Relaxed structures from a DFT study of F on O's site in amorphous In-Zn oxide (In:Zn = 1:5)

They can include metastable forms and reference structures, such as a clean host or a free molecule. Learned potentials proposed many of the starting structures, and made any amorphous part.

A periodic cell (In12O78Zn60), relaxed in r2SCAN:
150
Lattice="12.1805 0 0 0 12.1805 0 0 0 12.1805" pbc="T T T"
O 4.849 10.468 0.255
Zn 1.214 11.934 0.251
O 9.496 1.394 0.419
Zn 5.027 2.645 0.748
O 0.926 1.721 0.771
Zn 8.994 9.094 0.876
Zn 6.569 10.844 0.945
O 8.67 7.154 1.013
In 1.27 4.127 1.235
O 4.292 0.891 1.26
Zn 7.796 1.044 1.278
O 11.211 3.86 1.333
O 1.065 6.248 1.258
Zn 2.97 6.625 1.3
Zn 10.633 6.938 1.255
O 11.072 8.945 1.385
In 11.124 1.727 1.497
Zn 7.717 4.436 1.482
O 6.78 2.664 1.623
O 3.382 3.508 1.618
O 4.068 8.2 1.622
O 6.105 5.644 1.652
Zn 0.954 9.018 1.672
O 1.809 10.806 1.694
Zn 3.664 10.166 1.753
O 7.309 9.293 1.897
Zn 2.685 1.68 2.054
Zn 7.024 7.317 2.155
O 9.522 11.462 2.614
O 6.8 12.042 2.627
Zn 4.693 4.666 2.7
Zn 10.806 10.042 3.044
Zn 4.969 0.268 3.129
O 10.786 6.329 3.086
Zn 10.508 4.364 3.157
O 3.355 5.919 3.236
O 8.544 4.148 3.292
Zn 0.577 6.34 3.281
O 1.618 8.148 3.322
O 1.035 4.253 3.358
O 10.944 1.875 3.538
Zn 7.085 2.586 3.524
Zn 3.653 7.827 3.53
In 7.896 10.449 3.604
O 3.935 10.802 3.593
Zn 1.877 11.241 3.64
O 1.921 1.065 3.689
Zn 9.626 0.547 4.08
O 7.392 6.909 4.075
O 0.151 10.388 4.131
O 5.758 3.927 4.169
Zn 9.383 7.113 4.157
O 9.457 9.079 4.184
In 0.551 2.581 4.515
Zn 7.298 5.069 4.615
Zn 2.438 5.053 4.743
O 4.8 1.089 4.922
O 8.023 1.641 4.917
O 11.054 4.032 5.172
O 4.476 8.152 5.193
O 6.737 9.938 5.231
O 0.838 6.373 5.33
In 0.991 8.595 5.28
Zn 4.721 10.194 5.257
Zn 6.417 7.919 5.395
O 2.57 3.066 5.606
Zn 4.589 3.325 5.566
In 9.383 3.007 5.745
O 9.949 11.717 5.652
In 2.806 0.884 5.806
O 2.047 11.043 5.824
In 12.038 11.431 6.002
Zn 6.362 1.003 6.077
O 9.754 6.942 6.122
Zn 9.792 9.007 6.097
O 0.53 1.277 6.151
O 8.067 4.519 6.394
O 3.764 5.196 6.371
In 11.473 5.621 6.537
O 11.686 9.258 6.577
Zn 3.652 7.138 6.671
O 2.135 8.283 7.03
O 5.607 2.617 7.12
Zn 7.122 9.963 7.193
O 4.751 10.29 7.218
O 6.901 7.762 7.28
Zn 2.41 4.02 7.396
Zn 2.857 10.14 7.428
O 7.138 12.101 7.449
O 10.017 2.118 7.532
In 9.26 12.174 7.59
Zn 12.059 2.204 7.734
O 0.525 4.115 7.707
O 3.267 0.709 7.842
Zn 7.191 3.434 7.814
In 8.414 6.31 7.756
O 9.093 9.884 7.789
O 11.344 11.66 8.029
Zn 4.953 5.001 8.155
O 10.512 5.68 8.432
Zn 11.045 9.812 8.364
O 4.301 6.778 8.511
Zn 5.449 11.436 8.591
Zn 4.48 1.975 8.667
Zn 1.042 8.299 8.677
O 6.798 5.133 8.818
O 3.627 3.732 8.928
O 1.66 10.249 8.95
Zn 2.044 0.055 9.169
In 5.764 8.063 9.184
O 6.662 9.921 9.263
O 0.617 1.396 9.393
Zn 9.674 2.427 9.539
O 7.736 2.568 9.485
Zn 0.047 4.83 9.494
O 9.379 0.408 9.746
O 1.202 6.534 9.662
O 8.591 7.42 9.661
O 11.532 8.651 9.721
Zn 8.487 9.429 9.732
Zn 11.446 0.042 9.852
O 5.293 0.655 9.928
Zn 10.507 7.032 9.854
Zn 3.081 6.948 10.026
Zn 7.268 0.804 10.196
O 3.904 8.702 10.341
O 11.06 3.412 10.403
Zn 7.006 4.03 10.522
Zn 3.342 4.172 10.821
Zn 2.411 9.86 10.752
Zn 0.573 2.413 10.984
O 2.57 11.838 11.04
O 6.198 7.309 11.199
O 1.487 4.046 11.299
O 5.26 3.802 11.383
Zn 8.082 6.689 11.403
O 9.415 9.88 11.365
Zn 11.486 9.574 11.543
Zn 4.406 0.001 11.597
O 11.003 6.294 11.606
Zn 0.735 6.879 11.57
O 11.639 11.568 11.632
O 3.501 6.002 11.694
Zn 9.445 11.833 11.677
O 8.314 4.718 11.809
Zn 10.271 4.434 11.868
O 1.175 8.792 11.894
O 7.39 12.072 11.893
Zn 5.391 5.713 12.031
Zn 4.907 8.559 12.022

A periodic cell (FIn12O77Zn60, charge +1), relaxed in r2SCAN:
150
Lattice="12.1805 0 0 0 12.1805 0 0 0 12.1805" pbc="T T T"
O 9.537 1.367 0.295
O 4.83 10.468 0.318
Zn 1.204 11.951 0.315
Zn 5.05 2.666 0.729
O 0.894 1.72 0.779
Zn 8.966 9.123 0.878
O 8.649 7.162 0.981
Zn 6.53 10.791 1.083
Zn 7.818 1.005 1.177
In 1.231 4.11 1.214
O 4.314 0.923 1.297
O 11.181 3.866 1.319
O 1.066 6.23 1.269
Zn 2.968 6.596 1.319
Zn 10.599 6.931 1.255
Zn 7.719 4.443 1.407
O 11.066 8.935 1.408
In 11.076 1.743 1.494
O 6.832 2.638 1.545
O 3.375 3.527 1.566
O 6.101 5.646 1.61
O 4.05 8.187 1.63
Zn 0.941 8.991 1.687
O 1.785 10.786 1.718
Zn 3.638 10.142 1.805
O 7.33 9.264 1.978
Zn 2.703 1.719 2.076
Zn 7.037 7.298 2.177
O 9.538 11.486 2.62
Zn 4.705 4.662 2.679
O 6.816 12.07 2.688
Zn 10.814 10.06 3.047
Zn 4.969 0.263 3.146
O 10.773 6.329 3.093
O 8.532 4.172 3.206
Zn 10.49 4.362 3.157
O 3.366 5.897 3.248
Zn 0.562 6.317 3.287
O 1.602 8.128 3.342
Zn 7.135 2.593 3.449
O 1.034 4.245 3.352
O 10.929 1.906 3.534
Zn 3.639 7.805 3.536
In 7.907 10.472 3.65
O 3.908 10.81 3.638
O 1.912 1.081 3.69
Zn 1.861 11.257 3.656
Zn 9.62 0.57 4.078
O 5.779 3.911 4.14
O 7.39 6.919 4.104
Zn 9.384 7.124 4.176
O 9.463 9.094 4.186
O 0.153 10.398 4.166
In 0.539 2.589 4.524
Zn 7.324 5.06 4.559
Zn 2.434 5.051 4.748
O 4.78 1.135 4.904
O 8.046 1.7 4.909
O 11.061 4.034 5.184
O 4.451 8.123 5.204
O 6.686 9.943 5.24
In 0.94 8.577 5.283
Zn 4.668 10.136 5.298
O 0.837 6.365 5.355
Zn 6.406 7.923 5.423
Zn 4.595 3.346 5.546
O 2.582 3.076 5.624
O 9.923 11.745 5.661
In 2.812 0.913 5.793
In 9.428 2.991 5.813
O 2.051 11.099 5.88
Zn 6.392 1.061 5.974
In 12.019 11.449 6.031
O 9.77 6.977 6.145
Zn 9.782 9.027 6.083
O 0.533 1.291 6.174
O 8.149 4.594 6.34
O 3.761 5.218 6.4
In 11.475 5.609 6.569
O 11.671 9.284 6.593
Zn 3.595 7.165 6.684
O 5.65 2.629 7.098
O 2.073 8.32 7.075
Zn 7.102 10.016 7.193
O 6.878 7.85 7.332
O 4.681 10.097 7.327
Zn 2.411 4.031 7.412
O 7.045 12.094 7.356
Zn 2.74 10.168 7.48
O 9.998 2.094 7.611
Zn 7.155 3.589 7.644
In 9.208 12.175 7.591
O 0.529 4.087 7.733
O 3.558 0.693 7.801
Zn 12.052 2.17 7.796
In 8.423 6.389 7.764
O 9.042 9.881 7.762
O 11.267 11.663 8.047
Zn 4.925 5.116 8.174
Zn 5.223 11.669 8.286
O 10.525 5.665 8.45
Zn 10.928 9.783 8.355
O 4.277 6.879 8.519
Zn 4.649 2.105 8.748
Zn 0.978 8.251 8.671
O 6.8 5.138 8.778
O 3.657 3.768 8.935
O 1.573 10.455 9.033
In 5.614 8.346 9.12
Zn 2.429 0.26 9.264
O 0.807 1.375 9.36
F 7.745 2.672 9.386
O 6.72 10.123 9.354
Zn 0.068 4.767 9.53
O 9.018 0.317 9.699
Zn 9.705 2.142 9.68
O 1.203 6.519 9.674
O 8.641 7.419 9.661
O 11.543 8.652 9.691
Zn 8.489 9.381 9.743
Zn 0.007 11.752 9.689
O 5.296 0.636 9.947
Zn 10.544 7.002 9.873
Zn 3.067 6.993 10.041
Zn 7.125 12.098 10.132
O 11.028 3.293 10.404
O 3.843 8.782 10.357
Zn 6.956 4.138 10.488
Zn 3.301 4.189 10.832
Zn 2.357 9.916 10.802
Zn 0.543 2.331 10.984
O 6.157 7.38 11.121
O 2.61 11.891 11.117
O 1.428 4.025 11.255
O 5.251 3.828 11.351
Zn 8.032 6.733 11.38
O 9.469 9.832 11.353
O 11.718 11.522 11.517
Zn 9.588 11.812 11.547
O 11.017 6.265 11.618
Zn 0.749 6.847 11.585
Zn 11.481 9.516 11.572
Zn 4.452 0.015 11.674
O 8.309 4.731 11.731
O 3.475 6.016 11.686
Zn 10.265 4.412 11.823
O 1.168 8.774 11.903
Zn 5.373 5.777 11.996
Zn 4.89 8.577 12.033
O 7.469 11.852 12

A periodic cell (FIn12O77Zn60, charge +1), relaxed in HSE06:
150
Lattice="12.1805 0 0 0 12.1805 0 0 0 12.1805" pbc="T T T"
O 9.55 1.344 0.322
O 4.831 10.466 0.328
Zn 1.195 11.945 0.309
Zn 5.052 2.671 0.747
O 0.886 1.715 0.779
Zn 8.975 9.125 0.879
O 8.658 7.167 0.978
Zn 6.53 10.795 1.083
Zn 7.822 0.991 1.183
In 1.23 4.116 1.218
O 4.309 0.927 1.295
O 11.185 3.871 1.312
O 1.06 6.223 1.267
Zn 2.955 6.599 1.321
Zn 10.604 6.939 1.256
Zn 7.703 4.433 1.405
O 11.064 8.941 1.416
In 11.084 1.767 1.488
O 6.835 2.625 1.556
O 3.371 3.537 1.573
O 6.098 5.648 1.62
O 4.026 8.19 1.634
Zn 0.932 9 1.686
O 1.776 10.789 1.722
Zn 3.629 10.147 1.806
O 7.333 9.262 1.971
Zn 2.697 1.725 2.065
Zn 7.062 7.292 2.185
O 9.514 11.467 2.648
Zn 4.702 4.68 2.7
O 6.809 12.053 2.693
O 10.771 6.322 3.093
Zn 10.805 10.06 3.07
Zn 4.966 0.258 3.15
O 8.532 4.176 3.204
Zn 10.49 4.359 3.159
O 3.343 5.893 3.256
Zn 0.558 6.31 3.286
O 1.019 4.227 3.351
O 1.584 8.126 3.352
O 10.94 1.9 3.517
Zn 7.14 2.614 3.46
Zn 3.617 7.799 3.541
In 7.898 10.454 3.64
O 3.904 10.808 3.639
O 1.92 1.087 3.692
Zn 1.857 11.262 3.66
Zn 9.63 0.569 4.08
O 7.398 6.913 4.111
O 5.779 3.921 4.152
Zn 9.392 7.124 4.185
O 9.455 9.09 4.196
O 0.155 10.392 4.178
In 0.537 2.572 4.511
Zn 7.337 5.057 4.566
Zn 2.418 5.042 4.759
O 4.782 1.133 4.912
O 8.06 1.713 4.913
O 11.05 4.019 5.19
O 4.464 8.116 5.193
O 6.704 9.939 5.239
In 0.918 8.564 5.279
Zn 4.687 10.127 5.284
O 0.812 6.362 5.358
Zn 6.416 7.927 5.428
O 2.59 3.074 5.628
Zn 4.599 3.338 5.554
O 9.946 11.767 5.672
In 2.817 0.921 5.789
In 9.43 2.986 5.827
O 2.039 11.132 5.879
Zn 6.405 1.068 5.975
In 12.024 11.454 6.031
Zn 9.782 9.019 6.089
O 0.529 1.297 6.159
O 9.767 6.968 6.156
O 8.166 4.589 6.351
O 3.746 5.223 6.409
In 11.463 5.593 6.559
O 11.671 9.284 6.584
Zn 3.605 7.178 6.683
O 2.066 8.324 7.049
O 5.663 2.636 7.101
Zn 7.093 10.017 7.203
O 6.882 7.84 7.341
O 4.676 10.119 7.3
Zn 2.414 4.029 7.419
O 7.057 12.095 7.357
Zn 2.735 10.17 7.451
O 9.997 2.087 7.608
In 9.216 12.165 7.59
Zn 7.162 3.598 7.653
O 0.528 4.086 7.724
O 3.554 0.707 7.796
Zn 12.063 2.164 7.785
In 8.422 6.39 7.766
O 9.045 9.884 7.761
O 11.273 11.665 8.041
Zn 4.914 5.122 8.179
Zn 10.934 9.79 8.336
Zn 5.219 11.678 8.27
O 10.539 5.676 8.44
O 4.289 6.893 8.517
Zn 4.651 2.106 8.738
Zn 0.98 8.248 8.656
O 6.797 5.141 8.777
O 3.661 3.77 8.947
O 1.586 10.458 9.02
In 5.633 8.325 9.144
Zn 2.43 0.259 9.26
O 6.717 10.102 9.344
O 0.81 1.376 9.361
F 7.748 2.678 9.391
Zn 0.049 4.778 9.505
O 9.018 0.316 9.689
Zn 9.708 2.143 9.657
O 1.212 6.528 9.669
O 8.64 7.407 9.655
O 11.546 8.662 9.676
Zn 8.492 9.373 9.735
Zn 0.022 11.753 9.681
O 5.29 0.626 9.941
Zn 10.546 7.018 9.863
Zn 3.079 6.995 10.041
Zn 7.123 12.093 10.131
O 11.026 3.296 10.399
O 3.852 8.783 10.353
Zn 6.957 4.136 10.49
Zn 3.306 4.191 10.848
Zn 2.357 9.911 10.788
Zn 0.543 2.346 10.979
O 6.155 7.376 11.131
O 2.603 11.883 11.114
O 1.436 4.021 11.279
O 9.466 9.827 11.347
O 5.257 3.834 11.366
Zn 8.033 6.731 11.383
O 11.718 11.515 11.503
Zn 9.589 11.812 11.534
O 11.016 6.273 11.607
Zn 0.746 6.849 11.58
Zn 11.479 9.519 11.566
Zn 4.439 0.003 11.674
O 8.306 4.731 11.736
O 3.475 6.024 11.689
Zn 10.269 4.423 11.812
O 1.165 8.773 11.899
Zn 5.366 5.777 12.011
Zn 4.873 8.577 12.039
O 7.471 11.85 11.996

A periodic cell (In12O78Zn60), relaxed in HSE06:
150
Lattice="12.1805 0 0 0 12.1805 0 0 0 12.1805" pbc="T T T"
Zn 1.202 11.929 0.246
O 4.85 10.467 0.262
O 9.512 1.372 0.445
O 0.916 1.712 0.774
Zn 5.028 2.654 0.771
Zn 8.999 9.095 0.876
O 8.675 7.158 1.007
Zn 6.565 10.85 0.951
In 1.273 4.135 1.245
O 4.287 0.897 1.259
Zn 7.798 1.034 1.282
O 11.215 3.867 1.327
O 1.062 6.243 1.259
Zn 2.96 6.63 1.3
Zn 10.634 6.947 1.255
O 11.067 8.949 1.396
In 11.131 1.752 1.496
Zn 7.702 4.431 1.475
O 6.786 2.653 1.634
O 3.382 3.517 1.632
O 4.053 8.202 1.623
O 6.1 5.649 1.656
Zn 0.943 9.026 1.67
O 1.802 10.805 1.696
Zn 3.657 10.168 1.753
O 7.315 9.293 1.894
Zn 2.678 1.686 2.043
Zn 7.046 7.31 2.163
O 9.503 11.447 2.641
O 6.796 12.031 2.634
Zn 4.694 4.684 2.721
Zn 4.966 0.261 3.135
O 10.784 6.325 3.085
Zn 10.798 10.04 3.066
Zn 10.508 4.362 3.16
O 3.335 5.917 3.242
O 8.543 4.157 3.282
Zn 0.574 6.337 3.279
O 1.604 8.149 3.331
O 1.022 4.236 3.358
O 10.958 1.87 3.525
Zn 7.097 2.611 3.534
Zn 3.635 7.822 3.531
In 7.889 10.434 3.595
O 3.933 10.797 3.593
Zn 1.875 11.246 3.641
O 1.93 1.07 3.692
Zn 9.636 0.548 4.082
O 7.398 6.904 4.083
O 0.153 10.384 4.142
O 5.761 3.937 4.184
Zn 9.388 7.115 4.164
O 9.448 9.076 4.196
In 0.553 2.565 4.504
Zn 7.316 5.065 4.623
Zn 2.425 5.041 4.749
O 4.8 1.087 4.93
O 8.04 1.657 4.922
O 11.044 4.017 5.175
O 4.486 8.143 5.183
O 6.749 9.936 5.226
Zn 4.732 10.181 5.249
O 0.816 6.371 5.332
In 0.974 8.584 5.276
Zn 6.425 7.922 5.4
O 2.575 3.064 5.605
Zn 4.593 3.315 5.573
O 9.972 11.74 5.663
In 2.807 0.89 5.804
In 9.39 3 5.768
O 2.041 11.07 5.822
In 12.046 11.435 6.002
Zn 6.373 1.008 6.08
O 0.527 1.281 6.137
O 9.752 6.932 6.129
Zn 9.798 8.997 6.102
O 8.087 4.512 6.406
O 3.752 5.197 6.377
In 11.461 5.608 6.521
O 11.689 9.258 6.569
Zn 3.655 7.142 6.665
O 2.13 8.286 7.003
O 5.616 2.617 7.126
Zn 7.126 9.967 7.192
O 4.744 10.308 7.207
O 6.907 7.753 7.286
Zn 2.413 4.013 7.402
Zn 2.849 10.144 7.405
O 7.157 12.098 7.448
O 10.018 2.112 7.538
In 9.272 12.17 7.59
Zn 12.067 2.198 7.729
O 0.523 4.114 7.692
O 3.247 0.732 7.836
Zn 7.193 3.437 7.824
In 8.413 6.308 7.757
O 9.097 9.887 7.787
O 11.352 11.663 8.022
Zn 4.943 5.008 8.156
Zn 11.05 9.819 8.349
O 10.522 5.693 8.415
O 4.31 6.791 8.506
Zn 5.459 11.425 8.591
Zn 4.479 1.972 8.661
Zn 1.044 8.299 8.664
O 6.798 5.131 8.811
O 3.631 3.735 8.937
O 1.668 10.245 8.939
Zn 2.041 0.055 9.168
In 5.767 8.057 9.189
O 6.66 9.904 9.251
O 0.613 1.4 9.4
Zn 9.672 2.423 9.536
O 7.736 2.566 9.495
Zn 0.022 4.843 9.458
O 9.386 0.406 9.741
O 1.208 6.537 9.656
O 8.593 7.407 9.654
O 11.534 8.658 9.705
Zn 8.487 9.417 9.723
Zn 11.443 0.052 9.846
Zn 10.509 7.045 9.844
O 5.29 0.644 9.925
Zn 3.09 6.949 10.023
Zn 7.264 0.803 10.201
O 3.906 8.704 10.335
O 11.059 3.424 10.394
Zn 7.005 4.028 10.522
Zn 2.405 9.856 10.742
Zn 3.349 4.171 10.834
Zn 0.571 2.433 10.981
O 2.563 11.831 11.039
O 6.194 7.31 11.194
O 1.504 4.037 11.332
O 5.266 3.807 11.398
Zn 8.077 6.687 11.402
O 9.409 9.871 11.359
Zn 11.483 9.572 11.534
O 11.002 6.304 11.598
Zn 0.733 6.875 11.564
O 11.636 11.557 11.616
Zn 4.392 12.173 11.599
O 3.5 6.011 11.693
Zn 9.452 11.829 11.671
O 8.313 4.72 11.808
Zn 10.277 4.448 11.859
O 1.17 8.787 11.891
O 7.4 12.071 11.895
Zn 5.384 5.718 12.039
Zn 4.892 8.561 12.02

A periodic cell (In12O78Zn60), relaxed in r2SCAN:
150
Lattice="12.1805 0 0 0 12.1805 0 0 0 12.1805" pbc="T T T"
O 4.823 10.404 0.322
Zn 1.288 11.973 0.286
O 9.462 1.236 0.357
O 0.843 1.708 0.768
Zn 5.028 2.629 0.756
Zn 8.988 9.14 0.879
O 8.651 7.195 0.983
Zn 6.557 10.83 1
Zn 7.745 1.019 1.215
In 1.197 4.1 1.196
Zn 10.597 6.926 1.245
O 4.271 0.912 1.35
O 11.131 3.834 1.299
O 1.028 6.223 1.253
Zn 2.937 6.578 1.304
O 11.063 8.945 1.368
In 11.033 1.716 1.499
Zn 7.695 4.467 1.462
O 6.796 2.683 1.606
O 3.334 3.525 1.577
O 6.074 5.668 1.626
O 4.009 8.166 1.642
Zn 0.956 8.997 1.68
O 1.785 10.792 1.713
Zn 3.647 10.148 1.807
O 7.312 9.305 1.917
Zn 2.682 1.725 2.108
Zn 7.021 7.323 2.149
O 9.529 11.463 2.635
Zn 4.674 4.673 2.673
O 6.809 12.053 2.679
Zn 10.8 10.038 3.045
O 10.759 6.324 3.077
Zn 4.964 0.273 3.15
Zn 10.483 4.355 3.155
O 3.313 5.887 3.24
O 0.96 4.244 3.326
O 8.522 4.19 3.261
Zn 0.545 6.321 3.288
O 1.569 8.124 3.344
O 10.878 1.908 3.535
Zn 7.099 2.614 3.499
Zn 3.607 7.791 3.538
In 7.89 10.456 3.635
O 3.892 10.819 3.635
O 1.852 1.075 3.689
Zn 1.84 11.245 3.652
Zn 9.578 0.559 4.092
O 5.745 3.946 4.138
O 7.364 6.911 4.072
Zn 9.357 7.092 4.163
O 9.442 9.062 4.161
O 0.13 10.378 4.153
In 0.491 2.596 4.526
Zn 7.291 5.068 4.617
Zn 2.395 5.047 4.747
O 4.753 1.153 4.901
O 8.017 1.681 4.913
O 11.032 4.04 5.191
O 4.412 8.132 5.202
O 6.679 9.904 5.213
In 0.95 8.586 5.304
Zn 4.66 10.166 5.287
O 0.817 6.366 5.363
Zn 6.359 7.895 5.389
Zn 4.557 3.356 5.524
O 2.525 3.099 5.586
O 9.901 11.714 5.659
In 2.761 0.912 5.769
In 9.382 3.001 5.8
O 1.995 11.077 5.857
Zn 6.338 1.054 6.024
In 11.987 11.434 6.018
O 9.736 6.947 6.13
Zn 9.753 9.002 6.066
O 0.494 1.283 6.158
O 8.083 4.55 6.389
O 3.727 5.223 6.377
In 11.451 5.611 6.579
O 11.637 9.252 6.587
Zn 3.573 7.17 6.697
O 5.647 2.706 7.047
O 2.077 8.353 7.091
Zn 7.075 9.946 7.167
O 4.667 10.226 7.248
O 6.852 7.771 7.278
O 7.08 12.077 7.34
Zn 2.383 4.038 7.398
Zn 2.761 10.235 7.483
O 10.024 2.079 7.56
In 9.204 12.159 7.605
O 3.41 0.752 7.744
O 0.502 4.092 7.743
Zn 12.066 2.15 7.8
Zn 7.212 3.494 7.816
In 8.39 6.349 7.771
O 9.015 9.865 7.756
O 11.269 11.624 8.041
Zn 4.939 5.053 8.124
Zn 10.884 9.747 8.342
O 10.478 5.673 8.455
O 4.251 6.807 8.514
Zn 5.426 11.484 8.489
Zn 4.589 2.086 8.593
Zn 1.003 8.338 8.726
O 6.771 5.182 8.816
O 3.624 3.765 8.912
O 1.606 10.385 9.07
In 5.692 8.123 9.168
Zn 2.533 0.349 9.342
O 6.62 9.962 9.255
O 0.818 1.362 9.372
O 7.699 2.613 9.473
Zn 9.625 2.316 9.555
Zn 0.077 4.776 9.55
Zn 0.121 11.694 9.621
O 9.082 0.347 9.711
O 1.166 6.548 9.669
O 8.597 7.474 9.668
O 11.504 8.679 9.732
O 5.239 0.696 9.811
Zn 8.42 9.475 9.765
Zn 10.503 7.025 9.859
Zn 3.044 6.954 10.035
Zn 7.204 0.797 10.176
O 11.018 3.317 10.399
O 3.865 8.709 10.355
Zn 6.966 4.046 10.516
Zn 3.298 4.149 10.816
Zn 2.465 9.924 10.836
Zn 0.493 2.322 10.979
O 2.738 11.898 11.136
O 1.415 4.006 11.242
O 6.155 7.314 11.173
O 5.223 3.793 11.385
Zn 8.042 6.715 11.381
O 9.382 9.961 11.376
Zn 9.778 11.879 11.419
O 11.798 11.516 11.472
O 10.994 6.276 11.602
Zn 0.727 6.877 11.579
Zn 11.492 9.534 11.576
Zn 4.667 0.022 11.678
O 3.454 5.981 11.685
Zn 10.231 4.424 11.812
O 8.286 4.747 11.788
O 6.803 0.12 11.946
O 1.197 8.787 11.903
Zn 5.354 5.71 12.004
Zn 4.877 8.528 12.049

A periodic cell (FIn12O77Zn60, charge -1), relaxed in r2SCAN:
150
Lattice="12.1805 0 0 0 12.1805 0 0 0 12.1805" pbc="T T T"
O 9.556 1.328 0.319
O 4.822 10.463 0.299
Zn 1.212 11.949 0.322
Zn 5.08 2.643 0.746
O 0.916 1.721 0.772
O 8.622 7.156 0.937
Zn 8.966 9.105 0.861
Zn 6.528 10.811 1.048
Zn 7.842 0.997 1.222
In 1.232 4.096 1.217
O 4.334 0.911 1.32
O 1.058 6.209 1.271
Zn 2.962 6.607 1.291
Zn 10.558 6.898 1.271
O 11.17 3.869 1.359
Zn 7.701 4.49 1.41
O 11.047 8.914 1.428
In 11.104 1.741 1.483
O 6.875 2.648 1.545
O 3.343 3.493 1.548
O 6.058 5.656 1.562
O 4.041 8.2 1.626
Zn 0.923 8.983 1.707
O 1.781 10.775 1.725
Zn 3.646 10.155 1.8
O 7.331 9.287 1.925
Zn 2.713 1.695 2.092
Zn 6.978 7.333 2.099
Zn 4.656 4.649 2.596
O 9.53 11.471 2.674
O 6.809 12.042 2.668
O 10.717 6.285 3.109
Zn 10.789 10.039 3.079
Zn 4.993 0.252 3.185
O 8.436 4.298 3.25
Zn 10.411 4.299 3.244
O 3.353 5.904 3.197
Zn 0.507 6.291 3.28
O 1.583 8.101 3.342
O 1.039 4.229 3.387
O 10.964 1.879 3.504
Zn 7.197 2.638 3.464
Zn 3.63 7.798 3.533
In 7.895 10.44 3.643
O 3.903 10.799 3.641
O 1.908 1.062 3.693
Zn 1.867 11.244 3.666
O 5.682 3.826 4.024
O 7.316 7.022 3.99
Zn 9.611 0.614 4.117
Zn 9.281 7.07 4.161
O 9.455 9.045 4.207
O 0.158 10.368 4.166
Zn 7.076 5.157 4.514
In 0.513 2.567 4.559
Zn 2.42 5.041 4.705
O 8.088 1.684 4.871
O 4.8 1.073 4.955
O 10.974 3.941 5.237
O 4.402 8.135 5.218
O 6.659 9.93 5.207
O 0.724 6.371 5.337
In 0.898 8.54 5.28
Zn 4.684 10.115 5.308
Zn 4.583 3.262 5.485
Zn 6.33 7.745 5.526
O 2.607 3.013 5.639
O 9.934 11.72 5.667
In 2.817 0.881 5.819
O 2.052 11.067 5.881
Zn 6.475 1.143 5.978
In 12.01 11.409 6.027
In 9.262 3.116 6.14
Zn 9.728 8.937 6.106
O 0.567 1.234 6.175
O 9.603 6.859 6.188
O 3.572 5.283 6.312
O 6.632 5.632 6.349
In 11.425 5.556 6.577
O 11.611 9.214 6.574
Zn 3.517 7.177 6.684
O 5.697 2.726 7.058
O 2.019 8.332 7.09
Zn 7.145 10.104 7.114
Zn 7.23 3.862 7.317
Zn 2.45 4.045 7.412
O 6.824 8.147 7.413
O 4.641 10.12 7.397
O 7.077 12.116 7.355
Zn 2.704 10.172 7.498
In 9.272 12.155 7.611
O 10.151 1.981 7.706
O 0.571 4.03 7.72
O 3.6 0.728 7.822
Zn 12.128 2.128 7.806
In 8.144 6.503 7.763
O 9.052 9.876 7.779
Zn 5.099 5.219 7.884
O 11.326 11.58 8.049
Zn 5.271 11.719 8.304
Zn 10.927 9.722 8.357
O 10.703 5.663 8.514
O 4.34 6.903 8.466
Zn 4.729 2.194 8.708
Zn 0.983 8.201 8.708
O 3.767 3.88 8.871
O 6.899 5.041 8.867
In 5.477 8.566 9.05
O 1.595 10.455 9.073
Zn 2.501 0.261 9.297
O 0.862 1.341 9.385
Zn 0.078 4.754 9.502
O 6.676 10.254 9.452
F 7.72 2.45 9.638
O 8.633 7.447 9.632
O 9.087 0.237 9.712
Zn 9.71 2.122 9.692
O 1.264 6.504 9.694
O 11.56 8.633 9.719
Zn 8.41 9.418 9.744
Zn 0.04 11.727 9.696
Zn 10.511 7 9.873
O 5.292 0.715 9.961
Zn 3.146 6.916 9.992
Zn 7.159 0.067 10.133
O 3.795 8.759 10.372
O 11.038 3.266 10.452
Zn 6.981 4.015 10.5
Zn 3.33 4.185 10.767
Zn 2.337 9.907 10.845
Zn 0.561 2.335 10.976
O 6.146 7.397 11.098
O 2.638 11.88 11.148
O 1.46 4.018 11.244
Zn 7.999 6.706 11.33
O 9.465 9.817 11.342
O 5.247 3.794 11.372
O 11.737 11.497 11.528
O 11.011 6.273 11.63
Zn 0.751 6.825 11.578
Zn 11.472 9.496 11.585
Zn 9.59 11.788 11.558
Zn 4.487 0.031 11.673
O 8.315 4.726 11.743
O 3.485 6.001 11.681
Zn 10.268 4.412 11.837
Zn 5.395 5.759 11.915
O 1.157 8.755 11.932
Zn 4.904 8.566 12.027
O 7.462 11.904 11.998
